Relaxed crystal structures

Y3MgH4 (P-43m), relaxed in r2SCAN:
{"group": "P-43m", "cell": {"a": 5.18}, "sites": [["Mg", "1a", 0, 0, 0], ["Y", "3c", 0, 0.5, 0.5], ["H", "4e", 0.3142, 0.3142, 0.3142]]}

Y3ScH4 (P-43m), relaxed in r2SCAN:
{"group": "P-43m", "cell": {"a": 5.101}, "sites": [["Sc", "1a", 0, 0, 0], ["Y", "3c", 0, 0.5, 0.5], ["H", "4e", 0.235, 0.235, 0.235]]}

YScH3 (Fd-3m), relaxed in r2SCAN:
{"group": "Fd-3m", "origin": 2, "cell": {"a": 9.963}, "sites": [["Sc", "16c", 0, 0, 0], ["Y", "16d", 0.5, 0.5, 0.5], ["H", "48f", 0.3609, 0.125, 0.125]]}

CmH2 (Fm-3m), relaxed in r2SCAN:
{"group": "Fm-3m", "cell": {"a": 5.35}, "sites": [["Cm", "4a", 0, 0, 0], ["H", "8c", 0.25, 0.25, 0.25]]}
